Relaxed structures from a DFT study of the aqueous equilibrium [Co(H2O)6]²⁺ + Br⁻ ⇌ [CoBr(H2O)5]⁺ + H2O

They can include metastable forms and fragments. Learned potentials proposed many of the starting structures.

A dissolved species (1 Br, 1 Co, 10 H and 5 O atoms, charge +1, quartet), relaxed in B3LYP-D4 in a continuum of water:
17
pbc="F F F"
Co -0.226 -0.242 0.039
Br -1.349 -2.506 0.303
O 1.31 -0.662 1.461
O 1.006 -0.939 -1.569
O -1.755 0.378 -1.341
O -1.369 0.789 1.523
O 0.725 1.658 -0.296
H 1.681 -1.558 1.419
H 2.074 -0.062 1.438
H 0.792 -1.844 -1.847
H 1.958 -0.949 -1.375
H -1.457 1.012 -2.014
H -2.153 -0.356 -1.835
H -2.292 0.498 1.594
H -1.008 0.719 2.422
H 1.688 1.683 -0.171
H 0.375 2.381 0.25

A dissolved species (1 Br, 1 Co, 8 H and 4 O atoms, charge +1, quartet), relaxed in B3LYP-D4 in a continuum of water:
14
pbc="F F F"
Co 0.303 -0.059 0.246
Br 1.638 -1.38 1.809
O 0.982 0.704 -1.538
O 0.577 1.8 1.181
O -1.75 0.001 0.373
O -0.021 -1.844 -0.982
H 1.693 1.366 -1.512
H 1.213 0.077 -2.243
H -0.091 2.48 0.989
H 0.653 1.776 2.15
H -2.247 -0.829 0.293
H -2.137 0.484 1.123
H 0.075 -2.667 -0.475
H -0.889 -1.908 -1.414

A dissolved species (1 Br, 1 Co, 10 H and 5 O atoms, charge +1, quartet), relaxed in B3LYP-D4 in a continuum of water:
17
pbc="F F F"
Co 0.356 -0.006 0.031
Br 2.757 -0.834 0.16
O 0.556 0.412 -2.065
O 0.787 2.057 0.347
O -0.364 -1.976 -0.428
O -1.689 0.674 -0.047
O -0.029 -0.321 2.101
H -0.287 0.546 -2.531
H 1.03 -0.263 -2.576
H 1.711 2.301 0.175
H 0.602 2.371 1.248
H -0.914 -2.371 0.269
H 0.371 -2.6 -0.557
H -1.848 1.419 -0.649
H -2.339 -0.003 -0.297
H 0.259 -1.179 2.454
H -0.96 -0.228 2.364

A dissolved species with 12 outer waters (1 Br, 1 Co, 34 H and 17 O atoms, charge +1, quartet), relaxed in B3LYP-D4 in a continuum of water:
53
pbc="F F F"
Co -0.667 -0.21 0.65
Br -1.949 -2.414 1.333
O 0.802 -0.494 2.19
O 0.638 -1.262 -0.711
O -2.141 0.185 -0.77
O -1.87 1.042 1.956
O 0.399 1.588 0.077
H 1.203 -1.406 2.21
H 1.566 0.114 2.051
H 0.677 -2.236 -0.554
H 1.582 -0.954 -0.693
H -2.135 1.059 -1.234
H -2.362 -0.499 -1.449
H -2.801 0.707 1.994
H -1.52 0.988 2.881
H 1.272 1.662 0.53
H -0.118 2.395 0.305
O -2.633 -1.593 -2.79
H -1.721 -1.453 -3.139
H -2.652 -2.517 -2.498
O 3.224 -0.389 -0.789
H 3.906 -1.075 -0.853
H 3.322 0.178 -1.601
O 3.27 1.224 -2.954
H 3.816 2.017 -2.841
H 2.334 1.545 -2.916
O 2.028 -2.895 2.145
H 1.612 -3.395 1.408
H 1.897 -3.446 2.931
O -1.521 3.43 0.685
H -1.802 2.694 1.28
H -1.453 4.224 1.235
O 0.59 1.806 -2.682
H 0.315 0.923 -3.019
H 0.587 1.698 -1.702
O -2.068 2.656 -1.961
H -1.902 3.107 -1.106
H -1.179 2.54 -2.356
O 0.62 -3.907 -0.023
H -0.302 -3.892 0.304
H 0.691 -4.674 -0.613
O -0.052 -0.845 -3.325
H 0.559 -1.294 -3.93
H 0.251 -1.079 -2.412
O -4.328 -0.136 1.892
H -3.903 -1.005 1.745
H -4.779 -0.223 2.747
O -0.61 0.549 4.315
H 0.03 0.108 3.709
H -0.117 1.278 4.72
O 2.766 1.19 1.333
H 3.15 0.641 0.603
H 3.477 1.741 1.692
